Relaxed structures from a DFT study of P on Si's site at the Si core of the basal 90° Shockley partial in SiC (P63mc)

They can include metastable forms and reference structures, such as a clean host or a free molecule. Learned potentials proposed many of the starting structures, and made any amorphous part.

The defect in the dipole's cell (C448PSi447, charge +1), relaxed in r2SCAN:
896
Lattice="19.5527 -20.1928 -1.5565 17.7566 20.1928 1.5522 0 0 12.3107" pbc="T T T"
Si 8.974 -2.386 -0.186
C 8.889 -5.504 -0.063
C 17.577 -17.965 -0.013
Si 19.371 -17.341 -0.008
C 19.454 -15.449 -0.01
Si 15.941 -14.793 -0.009
Si 21.244 -14.823 -0.011
C 15.97 -12.904 -0.01
C 21.283 -12.92 -0.013
Si 14.207 -12.272 -0.01
Si 19.512 -12.287 -0.012
Si 24.853 -12.31 -0.02
C 14.204 -10.401 -0.012
C 19.52 -10.395 -0.011
C 24.865 -10.397 -0.015
Si 12.429 -9.789 -0.013
Si 17.742 -9.765 -0.011
Si 23.084 -9.756 -0.012
Si 28.433 -9.762 -0.016
C 12.411 -7.916 -0.019
C 17.72 -7.872 -0.011
C 23.076 -7.843 -0.01
C 28.442 -7.83 -0.009
Si 8.883 -7.353 -0.035
Si 14.17 -7.281 -0.012
Si 19.489 -7.241 -0.01
Si 24.858 -7.199 -0.009
Si 30.235 -7.208 -0.017
C 14.129 -5.405 -0.009
C 19.436 -5.351 -0.009
C 24.831 -5.282 -0.005
C 30.26 -5.287 -0.021
Si 10.644 -4.887 -0.02
Si 5.409 -4.812 -0.021
Si 15.873 -4.748 -0.007
Si 21.2 -4.708 -0.01
Si 32.082 -4.691 -0.011
Si 26.619 -4.616 0.027
C 10.653 -3.056 -0.01
C 5.49 -2.926 -0.019
C 15.773 -2.857 0
C 21.086 -2.811 -0.012
C 32.16 -2.781 -0.016
Si 13.988 -2.254 0.002
Si 3.79 -2.238 0.011
Si 19.264 -2.198 -0.007
Si 24.639 -2.12 0.008
Si 30.373 -2.115 -0.027
C 13.785 -0.366 0.026
C 19.058 -0.313 -0.004
C 36.009 -0.303 -0.005
C 26.568 -2.662 0.082
C 4.054 -0.346 0.071
Si 5.932 0.243 0.123
Si 11.991 0.229 0.07
Si 27.182 0.549 0.379
Si 9.405 0.205 1.201
C 8.072 -3.028 1.362
Si 25.083 0.533 1.397
C 8.968 2.096 1.412
C 20.23 -17.98 1.534
C 22.119 -15.465 1.529
C 16.806 -15.432 1.528
Si 23.92 -14.851 1.521
Si 18.586 -14.807 1.528
C 13.326 -12.882 1.529
C 18.623 -12.912 1.527
C 23.953 -12.938 1.521
Si 16.857 -12.279 1.527
Si 22.179 -12.295 1.525
C 11.549 -10.41 1.527
C 16.859 -10.397 1.527
C 22.191 -10.393 1.526
C 27.539 -10.407 1.522
Si 9.772 -9.807 1.524
Si 15.084 -9.775 1.527
Si 20.408 -9.761 1.528
Si 25.76 -9.755 1.524
C 9.764 -7.944 1.511
C 15.062 -7.893 1.526
C 20.391 -7.861 1.529
C 25.762 -7.83 1.528
Si 11.529 -7.324 1.526
Si 16.823 -7.256 1.528
Si 22.167 -7.226 1.529
Si 27.548 -7.188 1.533
C 6.257 -5.457 1.516
C 11.508 -5.464 1.529
C 16.772 -5.371 1.531
C 22.119 -5.33 1.53
C 27.555 -5.262 1.544
Si 8.029 -4.877 1.457
Si 13.241 -4.786 1.529
Si 18.526 -4.726 1.531
Si 23.891 -4.677 1.532
Si 29.384 -4.657 1.532
C 2.888 -2.871 1.542
C 13.167 -2.896 1.541
C 18.413 -2.833 1.533
C 23.779 -2.78 1.533
C 29.453 -2.757 1.533
Si 6.372 -2.358 1.526
Si 11.395 -2.31 1.525
Si 16.609 -2.216 1.54
Si 21.938 -2.177 1.531
Si 33.117 -2.175 1.528
C 21.703 -0.293 1.526
C 33.353 -0.281 1.5
Si 19.896 0.328 1.537
Si 35.162 0.337 1.524
Si 29.924 0.399 1.533
C 14.383 2.178 1.549
C 19.728 2.22 1.54
C 24.916 2.382 1.55
Si 5.182 2.797 1.544
Si 10.752 2.758 1.514
Si 16.154 2.822 1.545
Si 21.469 2.865 1.539
Si 31.861 2.898 1.548
C 5.248 4.698 1.535
C 10.688 4.661 1.53
C 16.069 4.712 1.542
C 21.398 4.748 1.544
C 31.921 4.78 1.545
Si 7.056 5.308 1.508
Si 12.469 5.316 1.538
Si 17.838 5.355 1.542
C 7.077 7.231 1.526
C 12.444 7.227 1.54
C 17.799 7.25 1.543
C 23.12 7.281 1.547
C 28.427 7.322 1.544
Si 10.655 7.854 1.537
Si 16.013 7.87 1.542
Si 21.342 7.887 1.544
Si 26.651 7.916 1.549
C 10.658 9.774 1.541
C 16.007 9.765 1.543
C 21.33 9.764 1.542
C 26.644 9.775 1.539
Si 14.23 10.402 1.543
Si 19.558 10.396 1.543
Si 24.867 10.383 1.54
C 24.866 12.25 1.535
C 14.251 12.31 1.546
C 19.572 12.286 1.544
Si 16.041 12.929 1.546
Si 21.348 12.898 1.542
C 16.096 14.824 1.549
C 21.389 14.78 1.543
Si 17.893 15.449 1.549
Si 27.662 -2.092 1.609
C 11.155 -0.421 1.591
C 1.343 -0.317 1.552
C 16.393 -0.331 1.557
Si 3.152 0.303 1.568
Si 14.57 0.285 1.582
C 3.352 2.194 1.551
C 30.084 2.289 1.561
Si 26.662 2.996 1.611
C 26.667 4.847 1.576
Si 23.147 5.404 1.552
Si 28.427 5.462 1.552
C 18.004 17.346 1.556
Si 16.257 17.994 1.553
C 28.156 -0.237 1.742
C 6.745 -0.522 1.758
C 8.277 -0.527 2.471
Si 8.808 -2.357 2.905
Si 8.882 -7.34 3.046
C 8.878 -5.48 3.02
Si 10.617 -4.831 3.049
Si 24.684 -2.122 3.043
C 24.424 -0.238 2.996
C 30.819 -0.249 3.017
Si 22.557 0.36 3.047
Si 7.942 2.719 2.971
C 7.954 4.643 3.026
C 17.573 -17.964 3.067
Si 19.368 -17.34 3.07
C 19.452 -15.448 3.067
Si 15.952 -14.779 3.068
Si 21.242 -14.822 3.066
C 15.977 -12.897 3.068
C 21.282 -12.92 3.064
Si 14.21 -12.274 3.069
Si 19.511 -12.287 3.066
Si 24.855 -12.312 3.058
C 14.206 -10.404 3.067
C 19.52 -10.395 3.067
C 24.867 -10.398 3.063
Si 12.432 -9.793 3.065
Si 17.741 -9.766 3.067
Si 23.084 -9.757 3.065
Si 28.433 -9.76 3.063
C 12.418 -7.926 3.06
C 17.719 -7.874 3.067
C 23.076 -7.844 3.067
C 28.441 -7.828 3.073
Si 14.173 -7.283 3.063
Si 19.488 -7.242 3.068
Si 24.858 -7.201 3.067
Si 30.235 -7.207 3.075
C 14.133 -5.406 3.064
C 19.435 -5.352 3.07
C 24.832 -5.288 3.068
C 30.262 -5.288 3.083
Si 5.41 -4.818 3.065
Si 15.873 -4.746 3.07
Si 21.198 -4.709 3.069
Si 32.088 -4.699 3.074
Si 26.62 -4.622 3.075
C 5.495 -2.94 3.073
C 10.575 -2.937 3.055
C 15.77 -2.853 3.077
C 21.082 -2.816 3.068
C 32.181 -2.802 3.079
C 26.573 -2.687 3.079
Si 3.785 -2.248 3.081
Si 13.979 -2.247 3.084
Si 19.262 -2.2 3.072
Si 30.414 -2.114 3.07
C 13.7 -0.365 3.139
C 3.971 -0.35 3.11
C 19.05 -0.315 3.07
C 35.996 -0.302 3.076
Si 5.766 0.241 3.146
Si 0.503 0.321 3.094
Si 17.247 0.311 3.084
Si 32.564 0.362 3.054
C 6.068 2.131 3.067
C 11.662 2.121 3.085
C 17.072 2.204 3.081
C 22.358 2.245 3.08
C 32.71 2.255 3.078
Si 2.488 2.831 3.093
Si 13.453 2.783 3.089
Si 18.825 2.843 3.078
Si 24.071 2.928 3.101
Si 34.487 2.872 3.078
Si 29.278 3.003 3.097
C 13.377 4.682 3.08
C 18.743 4.73 3.08
C 24.033 4.798 3.101
C 29.301 4.852 3.085
Si 9.759 5.279 3.064
Si 15.157 5.335 3.081
Si 20.5 5.374 3.082
Si 25.782 5.446 3.11
Si 31.072 5.44 3.084
C 9.758 7.209 3.074
C 15.122 7.239 3.081
C 20.464 7.261 3.082
C 25.771 7.31 3.092
Si 7.978 7.863 3.069
Si 13.333 7.86 3.081
Si 18.683 7.878 3.081
Si 23.994 7.904 3.087
Si 29.311 7.921 3.083
C 13.332 9.768 3.082
C 18.673 9.765 3.082
C 23.984 9.769 3.08
Si 11.554 10.418 3.081
Si 16.899 10.399 3.082
Si 22.211 10.39 3.081
C 11.568 12.344 3.084
C 16.919 12.298 3.084
C 22.217 12.27 3.08
Si 13.367 12.95 3.084
Si 18.7 12.918 3.084
Si 23.99 12.868 3.074
C 18.753 14.808 3.087
C 13.411 14.852 3.085
Si 20.54 15.427 3.085
Si 15.223 15.466 3.087
C 15.326 17.366 3.089
Si 18.911 17.979 3.095
Si 11.82 0.22 3.186
C 27.529 2.377 3.153
Si 27.876 0.567 3.449
Si 8.339 0.214 4.293
C 8.057 -3.007 4.495
Si 29.969 0.542 4.471
C 8.796 2.082 4.502
C 20.229 -17.978 4.608
Si 22.038 -17.359 4.611
C 22.118 -15.464 4.604
C 16.804 -15.434 4.607
Si 18.585 -14.808 4.607
Si 23.919 -14.849 4.596
C 13.323 -12.889 4.608
C 18.622 -12.913 4.606
C 23.953 -12.937 4.597
Si 16.858 -12.279 4.607
Si 22.178 -12.295 4.602
C 11.55 -10.411 4.604
C 16.859 -10.397 4.607
C 22.191 -10.394 4.604
C 27.539 -10.408 4.599
Si 9.773 -9.808 4.599
Si 15.084 -9.773 4.605
Si 20.409 -9.761 4.605
Si 25.76 -9.755 4.602
C 9.765 -7.946 4.584
C 15.062 -7.89 4.604
C 20.393 -7.859 4.606
C 25.76 -7.829 4.607
Si 11.528 -7.322 4.589
Si 16.823 -7.255 4.606
Si 22.169 -7.224 4.606
Si 27.543 -7.18 4.612
C 6.257 -5.463 4.597
C 11.507 -5.458 4.582
C 16.771 -5.371 4.608
C 22.126 -5.325 4.607
C 27.534 -5.241 4.625
Si 8.021 -4.868 4.556
Si 13.247 -4.797 4.603
Si 18.525 -4.726 4.609
Si 23.902 -4.67 4.605
Si 29.339 -4.608 4.608
C 2.89 -2.865 4.621
C 13.181 -2.918 4.612
C 18.412 -2.833 4.611
C 23.811 -2.766 4.597
C 29.336 -2.631 4.605
Si 11.414 -2.364 4.625
Si 6.376 -2.299 4.609
Si 16.61 -2.217 4.615
Si 21.949 -2.174 4.601
Si 33.127 -2.176 4.61
C 1.357 -0.317 4.642
C 16.407 -0.331 4.622
C 21.698 -0.294 4.576
C 33.355 -0.282 4.61
Si 14.595 0.287 4.639
Si 19.892 0.328 4.599
Si 35.158 0.338 4.619
Si 25.121 0.386 4.6
C 3.366 2.189 4.635
C 14.399 2.181 4.622
C 19.722 2.22 4.615
C 24.961 2.283 4.634
C 30.143 2.39 4.623
Si 10.683 2.685 4.598
Si 5.202 2.782 4.628
Si 16.161 2.825 4.62
Si 21.462 2.865 4.616
Si 31.895 2.94 4.618
C 10.655 4.62 4.609
C 5.255 4.688 4.615
C 16.073 4.714 4.619
C 21.395 4.749 4.621
C 31.941 4.809 4.62
Si 7.064 5.294 4.587
Si 12.452 5.296 4.615
Si 17.84 5.357 4.619
Si 23.14 5.416 4.627
Si 28.427 5.45 4.632
C 7.08 7.223 4.604
C 12.436 7.217 4.617
C 17.8 7.251 4.62
C 23.116 7.288 4.625
C 28.427 7.315 4.624
Si 10.652 7.855 4.614
Si 16.014 7.87 4.62
Si 21.339 7.89 4.622
Si 26.652 7.914 4.628
C 10.657 9.774 4.618
C 16.008 9.766 4.621
C 21.328 9.766 4.62
C 26.643 9.772 4.617
Si 14.23 10.404 4.62
Si 19.557 10.396 4.621
Si 24.868 10.385 4.618
C 14.251 12.312 4.623
C 19.571 12.286 4.622
C 24.867 12.254 4.612
Si 16.041 12.93 4.623
Si 21.347 12.898 4.62
C 16.095 14.825 4.625
C 21.388 14.778 4.622
Si 17.892 15.451 4.626
C 18.002 17.35 4.633
Si 16.252 17.994 4.63
Si 27.385 -2.07 4.674
C 6.593 -0.402 4.688
Si 3.179 0.298 4.667
Si 26.668 2.974 4.677
C 26.665 4.831 4.653
C 11.025 -0.534 4.835
C 26.903 -0.236 4.811
C 9.483 -0.554 5.512
Si 8.974 -2.386 5.97
C 17.577 -17.965 6.143
Si 19.371 -17.341 6.147
C 19.454 -15.449 6.146
Si 15.942 -14.792 6.145
Si 21.244 -14.823 6.144
C 15.97 -12.904 6.145
C 21.283 -12.921 6.142
Si 14.207 -12.273 6.144
Si 19.512 -12.287 6.144
Si 24.853 -12.31 6.135
C 14.204 -10.402 6.144
C 19.52 -10.395 6.144
C 24.865 -10.397 6.141
Si 12.429 -9.789 6.142
Si 17.742 -9.764 6.145
Si 23.084 -9.756 6.143
Si 28.433 -9.762 6.139
C 12.411 -7.916 6.137
C 17.72 -7.872 6.145
C 23.076 -7.844 6.145
C 28.442 -7.83 6.146
Si 8.883 -7.353 6.12
Si 14.17 -7.281 6.143
Si 19.489 -7.241 6.145
Si 24.857 -7.2 6.146
Si 30.234 -7.207 6.138
C 8.889 -5.504 6.092
C 14.129 -5.405 6.146
C 19.436 -5.35 6.147
C 30.259 -5.286 6.135
Si 10.644 -4.886 6.136
Si 5.409 -4.812 6.134
Si 15.873 -4.748 6.148
Si 21.2 -4.707 6.145
Si 32.081 -4.691 6.144
C 10.653 -3.056 6.146
C 5.49 -2.926 6.137
C 21.086 -2.811 6.142
C 32.159 -2.782 6.14
Si 19.264 -2.198 6.148
Si 30.372 -2.111 6.125
C 24.235 -0.262 6.102
C 30.624 -0.216 6.085
Si 22.487 0.35 6.127
Si 32.495 0.374 6.127
C 11.689 2.122 6.141
Si 7.953 2.723 6.09
C 7.958 4.646 6.125
Si 9.759 5.283 6.144
Si 7.978 7.863 6.146
C 24.829 -5.284 6.151
Si 26.618 -4.621 6.187
C 15.774 -2.857 6.155
Si 13.988 -2.254 6.157
Si 3.79 -2.238 6.166
Si 24.638 -2.117 6.166
C 13.785 -0.366 6.181
C 4.053 -0.346 6.227
C 19.058 -0.313 6.15
C 36.007 -0.304 6.152
Si 11.991 0.229 6.225
Si 0.499 0.323 6.169
Si 17.241 0.311 6.164
C 6.098 2.141 6.183
C 17.069 2.204 6.161
C 22.347 2.245 6.152
C 27.521 2.349 6.232
C 32.698 2.257 6.156
Si 13.465 2.795 6.152
Si 18.824 2.841 6.158
Si 24.063 2.934 6.153
Si 34.484 2.87 6.159
Si 29.273 2.952 6.173
C 13.382 4.689 6.155
C 18.742 4.728 6.159
C 24.03 4.8 6.161
C 29.294 4.82 6.17
Si 15.16 5.339 6.156
Si 20.5 5.373 6.16
Si 25.783 5.438 6.184
Si 31.066 5.429 6.16
C 9.759 7.212 6.151
C 15.124 7.24 6.158
C 20.464 7.261 6.161
C 25.772 7.304 6.171
Si 13.334 7.859 6.155
Si 18.683 7.878 6.16
Si 23.994 7.902 6.164
Si 29.311 7.922 6.16
C 13.334 9.766 6.158
C 18.673 9.765 6.16
C 23.985 9.767 6.158
Si 11.556 10.414 6.158
Si 16.899 10.399 6.16
Si 22.211 10.389 6.159
C 11.574 12.334 6.162
C 16.919 12.298 6.162
C 22.218 12.269 6.158
Si 13.37 12.947 6.164
Si 18.7 12.918 6.162
Si 23.991 12.866 6.153
C 13.417 14.849 6.167
C 18.753 14.809 6.164
Si 20.54 15.43 6.163
Si 15.226 15.465 6.166
C 15.332 17.365 6.17
Si 18.913 17.98 6.175
C 26.566 -2.677 6.251
Si 5.932 0.243 6.278
Si 27.162 0.54 6.534
Si 9.406 0.205 7.356
C 8.072 -3.028 7.517
Si 8.029 -4.877 7.612
Si 25.07 0.529 7.559
C 8.968 2.096 7.568
C 20.23 -17.98 7.689
C 22.119 -15.465 7.685
C 16.805 -15.432 7.684
Si 23.92 -14.851 7.677
Si 18.586 -14.807 7.683
C 13.325 -12.884 7.684
C 18.622 -12.912 7.682
C 23.953 -12.938 7.676
Si 16.857 -12.28 7.683
Si 22.179 -12.295 7.681
C 11.549 -10.411 7.682
C 16.859 -10.398 7.682
C 22.19 -10.394 7.682
C 27.54 -10.407 7.677
Si 9.772 -9.806 7.679
Si 15.084 -9.775 7.682
Si 20.408 -9.762 7.683
Si 25.76 -9.756 7.68
C 9.764 -7.943 7.667
C 15.062 -7.893 7.681
C 20.391 -7.862 7.684
C 25.762 -7.831 7.684
Si 11.529 -7.324 7.681
Si 16.823 -7.256 7.684
Si 22.166 -7.227 7.684
Si 27.548 -7.191 7.689
C 6.257 -5.457 7.671
C 11.509 -5.464 7.684
C 16.772 -5.371 7.686
C 22.118 -5.331 7.685
C 27.556 -5.267 7.702
Si 13.241 -4.786 7.684
Si 18.525 -4.726 7.686
Si 23.89 -4.678 7.687
Si 29.382 -4.657 7.686
C 2.888 -2.871 7.697
C 13.167 -2.896 7.696
C 18.412 -2.833 7.688
C 23.775 -2.782 7.69
C 29.447 -2.749 7.689
Si 6.372 -2.358 7.681
Si 11.396 -2.31 7.681
Si 16.609 -2.216 7.695
Si 21.935 -2.176 7.686
Si 33.117 -2.176 7.682
C 11.155 -0.421 7.747
C 1.343 -0.317 7.707
C 16.393 -0.331 7.712
C 21.694 -0.293 7.683
C 33.35 -0.281 7.66
Si 3.152 0.303 7.723
Si 14.57 0.285 7.737
Si 19.891 0.328 7.694
Si 35.161 0.337 7.682
Si 29.939 0.411 7.684
C 3.352 2.194 7.706
C 14.383 2.178 7.704
C 19.726 2.22 7.696
C 30.088 2.294 7.715
C 24.911 2.381 7.709
Si 5.182 2.797 7.699
Si 10.753 2.758 7.67
Si 16.153 2.822 7.7
Si 21.467 2.866 7.694
Si 31.867 2.901 7.698
Si 26.656 2.981 7.75
C 5.248 4.698 7.69
C 10.688 4.661 7.685
C 16.068 4.712 7.697
C 21.397 4.748 7.7
C 26.671 4.832 7.739
C 31.922 4.782 7.7
Si 7.056 5.308 7.663
Si 12.47 5.316 7.694
Si 17.838 5.355 7.697
Si 23.145 5.405 7.706
Si 28.427 5.459 7.703
C 7.077 7.231 7.681
C 12.444 7.227 7.695
C 17.799 7.25 7.698
C 23.119 7.281 7.703
C 28.426 7.32 7.699
Si 10.655 7.854 7.692
Si 16.013 7.87 7.698
Si 21.341 7.888 7.7
Si 26.651 7.917 7.705
C 10.658 9.773 7.696
C 16.007 9.765 7.699
C 21.329 9.764 7.698
C 26.644 9.775 7.694
Si 14.23 10.402 7.699
Si 19.558 10.396 7.699
Si 24.867 10.383 7.696
C 24.866 12.25 7.69
C 14.251 12.309 7.702
C 19.572 12.287 7.7
Si 16.041 12.929 7.702
Si 21.348 12.898 7.697
C 16.095 14.824 7.704
C 21.389 14.78 7.698
Si 17.893 15.449 7.705
C 18.003 17.346 7.711
Si 16.256 17.994 7.708
Si 27.652 -2.107 7.775
C 6.745 -0.522 7.913
C 28.149 -0.212 7.96
C 8.277 -0.527 8.626
Si 8.808 -2.357 9.06
Si 7.942 2.719 9.126
C 17.573 -17.964 9.223
Si 19.368 -17.34 9.225
C 19.451 -15.448 9.223
Si 15.95 -14.781 9.223
Si 21.242 -14.822 9.221
C 15.975 -12.898 9.223
C 21.281 -12.92 9.22
Si 14.209 -12.275 9.225
Si 19.511 -12.287 9.222
Si 24.855 -12.312 9.213
C 14.206 -10.404 9.222
C 19.519 -10.395 9.222
C 24.867 -10.398 9.219
Si 12.432 -9.793 9.22
Si 17.741 -9.766 9.222
Si 23.084 -9.757 9.221
Si 28.433 -9.762 9.219
C 12.418 -7.926 9.215
C 17.719 -7.874 9.223
C 23.076 -7.845 9.222
C 28.442 -7.829 9.229
Si 8.882 -7.339 9.201
Si 14.173 -7.282 9.218
Si 19.488 -7.242 9.223
Si 24.857 -7.202 9.223
Si 30.235 -7.208 9.229
C 8.878 -5.48 9.175
C 14.133 -5.406 9.219
C 19.434 -5.352 9.225
C 24.831 -5.289 9.223
C 30.262 -5.286 9.237
Si 5.41 -4.818 9.22
Si 10.617 -4.831 9.204
Si 15.873 -4.746 9.225
Si 21.197 -4.71 9.224
Si 32.089 -4.699 9.229
Si 26.619 -4.629 9.231
C 5.496 -2.94 9.228
C 10.575 -2.936 9.211
C 15.77 -2.853 9.232
C 21.079 -2.816 9.224
C 32.18 -2.8 9.234
C 26.57 -2.689 9.238
Si 3.785 -2.248 9.236
Si 13.979 -2.247 9.24
Si 19.261 -2.2 9.228
Si 24.675 -2.125 9.199
Si 30.413 -2.12 9.225
C 19.047 -0.315 9.227
C 35.998 -0.302 9.232
C 24.412 -0.24 9.154
C 30.803 -0.245 9.181
Si 0.504 0.321 9.249
Si 17.246 0.311 9.24
Si 22.548 0.36 9.202
Si 32.567 0.363 9.212
C 6.068 2.131 9.222
C 11.662 2.121 9.241
C 17.071 2.204 9.236
C 22.356 2.246 9.236
C 32.708 2.255 9.234
Si 2.488 2.831 9.248
Si 13.453 2.783 9.244
Si 18.824 2.844 9.233
Si 34.489 2.873 9.233
Si 29.298 3.012 9.244
C 7.954 4.643 9.181
C 13.377 4.682 9.235
C 18.742 4.73 9.236
C 29.297 4.849 9.24
Si 9.759 5.279 9.22
Si 15.157 5.335 9.237
Si 20.499 5.374 9.238
Si 31.073 5.439 9.238
C 9.758 7.209 9.23
C 15.123 7.239 9.237
C 20.464 7.262 9.238
C 25.771 7.307 9.247
Si 7.978 7.863 9.224
Si 13.333 7.86 9.236
Si 18.683 7.878 9.237
Si 23.993 7.904 9.242
Si 29.31 7.921 9.238
C 13.332 9.768 9.238
C 18.673 9.765 9.237
C 23.984 9.768 9.235
Si 11.554 10.418 9.236
Si 16.899 10.399 9.238
Si 22.211 10.39 9.236
C 11.568 12.344 9.239
C 16.919 12.298 9.24
C 22.217 12.27 9.236
Si 13.367 12.95 9.239
Si 18.7 12.918 9.239
Si 23.99 12.868 9.229
C 18.753 14.808 9.242
C 13.411 14.853 9.24
Si 20.54 15.427 9.24
Si 15.223 15.466 9.242
C 15.326 17.366 9.244
C 13.7 -0.365 9.294
C 3.972 -0.35 9.265
Si 5.766 0.241 9.301
Si 11.82 0.22 9.342
C 27.544 2.332 9.321
Si 24.066 2.933 9.254
C 24.031 4.8 9.256
Si 25.781 5.444 9.264
Si 18.912 17.979 9.25
P 27.904 0.584 9.605
Si 8.339 0.214 10.448
Si 30 0.551 10.629
C 9.765 -7.946 10.739
Si 11.528 -7.322 10.745
C 11.507 -5.458 10.737
Si 8.021 -4.868 10.711
C 8.057 -3.007 10.651
C 21.696 -0.295 10.733
Si 25.114 0.397 10.742
C 8.796 2.082 10.658
Si 7.064 5.294 10.743
C 20.229 -17.978 10.763
Si 22.038 -17.359 10.766
C 22.118 -15.464 10.759
C 16.803 -15.434 10.762
Si 18.585 -14.808 10.763
Si 23.919 -14.849 10.752
C 13.323 -12.889 10.763
C 18.622 -12.913 10.761
C 23.953 -12.937 10.752
Si 16.857 -12.28 10.762
Si 22.178 -12.295 10.758
C 11.55 -10.41 10.759
C 16.859 -10.397 10.762
C 22.191 -10.393 10.76
C 27.539 -10.409 10.754
Si 9.773 -9.807 10.754
Si 15.084 -9.773 10.761
Si 20.409 -9.761 10.761
Si 25.76 -9.755 10.758
C 15.061 -7.89 10.759
C 20.392 -7.86 10.762
C 25.76 -7.829 10.762
Si 16.823 -7.255 10.761
Si 22.169 -7.224 10.762
Si 27.543 -7.182 10.768
C 6.257 -5.463 10.752
C 16.771 -5.371 10.764
C 22.125 -5.325 10.762
C 27.534 -5.242 10.779
Si 13.247 -4.797 10.758
Si 18.525 -4.726 10.764
Si 23.9 -4.672 10.761
Si 29.34 -4.614 10.763
C 2.89 -2.865 10.777
C 13.182 -2.918 10.767
C 18.411 -2.834 10.767
C 23.808 -2.768 10.752
C 29.339 -2.632 10.758
Si 11.414 -2.364 10.781
Si 6.376 -2.299 10.764
Si 16.61 -2.217 10.771
Si 21.945 -2.175 10.756
Si 33.129 -2.176 10.766
Si 27.4 -2.079 10.818
C 6.593 -0.402 10.843
C 1.358 -0.317 10.797
C 16.406 -0.331 10.778
C 33.357 -0.282 10.764
Si 3.18 0.298 10.822
Si 14.595 0.287 10.795
Si 19.89 0.328 10.756
Si 35.162 0.338 10.774
C 3.367 2.189 10.79
C 14.398 2.181 10.778
C 19.722 2.219 10.771
C 24.963 2.286 10.784
C 30.13 2.383 10.777
Si 10.683 2.685 10.753
Si 5.202 2.782 10.783
Si 16.161 2.825 10.775
Si 21.461 2.866 10.772
Si 31.896 2.938 10.775
C 10.655 4.62 10.765
C 5.256 4.688 10.771
C 16.073 4.714 10.774
C 21.394 4.75 10.776
C 26.668 4.825 10.801
C 31.936 4.805 10.776
Si 12.452 5.296 10.771
Si 17.84 5.357 10.775
Si 23.139 5.417 10.783
Si 28.428 5.451 10.791
C 7.08 7.223 10.759
C 12.436 7.216 10.773
C 17.8 7.251 10.776
C 23.116 7.289 10.78
C 28.426 7.314 10.78
Si 10.653 7.854 10.769
Si 16.014 7.87 10.775
Si 21.339 7.891 10.777
Si 26.652 7.916 10.782
C 10.658 9.774 10.773
C 16.008 9.766 10.776
C 21.328 9.766 10.775
C 26.644 9.773 10.772
Si 14.23 10.404 10.776
Si 19.557 10.396 10.776
Si 24.868 10.385 10.773
C 14.251 12.313 10.778
C 19.571 12.286 10.777
C 24.867 12.254 10.767
Si 16.041 12.93 10.778
Si 21.347 12.898 10.775
C 16.095 14.826 10.781
C 21.389 14.778 10.777
Si 17.893 15.45 10.782
C 18.002 17.349 10.788
Si 16.253 17.994 10.785
C 26.94 -0.202 10.905
Si 26.666 2.974 10.851
C 11.025 -0.534 10.991
C 9.483 -0.554 11.668
C 24.25 -0.263 12.247
C 30.617 -0.216 12.229
Si 7.953 2.723 12.245
Si 0.5 0.323 12.323
Si 17.241 0.311 12.32
Si 22.494 0.35 12.278
Si 32.501 0.376 12.281
C 6.098 2.141 12.339
C 11.689 2.122 12.296
C 17.069 2.204 12.317
C 22.35 2.244 12.305
C 32.695 2.258 12.312
Si 13.465 2.795 12.308
Si 18.825 2.841 12.313
Si 24.064 2.935 12.312
Si 34.484 2.87 12.315
Si 29.27 2.954 12.342
C 7.958 4.646 12.28
C 13.382 4.689 12.31
C 18.742 4.728 12.314
C 24.031 4.8 12.314
C 29.295 4.82 12.326
Si 9.759 5.283 12.299
Si 15.16 5.339 12.311
Si 20.5 5.373 12.316
Si 25.783 5.442 12.338
Si 31.066 5.429 12.319
C 9.759 7.212 12.307
C 15.124 7.24 12.313
C 20.464 7.261 12.316
C 25.771 7.306 12.322
Si 7.978 7.862 12.301
Si 13.334 7.859 12.311
Si 18.683 7.878 12.315
Si 23.994 7.903 12.318
Si 29.311 7.923 12.317
C 13.334 9.766 12.313
C 18.673 9.765 12.315
C 23.984 9.768 12.313
Si 11.556 10.414 12.313
Si 16.899 10.399 12.315
Si 22.211 10.39 12.314
C 11.574 12.334 12.317
C 16.919 12.298 12.317
C 22.217 12.269 12.313
Si 13.37 12.947 12.319
Si 18.7 12.918 12.317
Si 23.991 12.866 12.308
C 13.417 14.85 12.322
C 18.753 14.809 12.319
Si 20.54 15.43 12.319
Si 15.226 15.465 12.321
C 15.333 17.365 12.325
Si 18.913 17.98 12.33
C 27.519 2.358 12.39
